Relaxed crystal structures

Ti3SbN (Imma), relaxed in r2SCAN:
{"group": "Imma", "cell": {"a": 5.615, "b": 7.977, "c": 6.543}, "sites": [["Ti", "4e", 0, 0.25, 0.0646], ["Ti", "8g", 0.25, 0.5465, 0.25], ["Sb", "4e", 0, 0.25, 0.4758], ["N", "4a", 0, 0, 0]]}
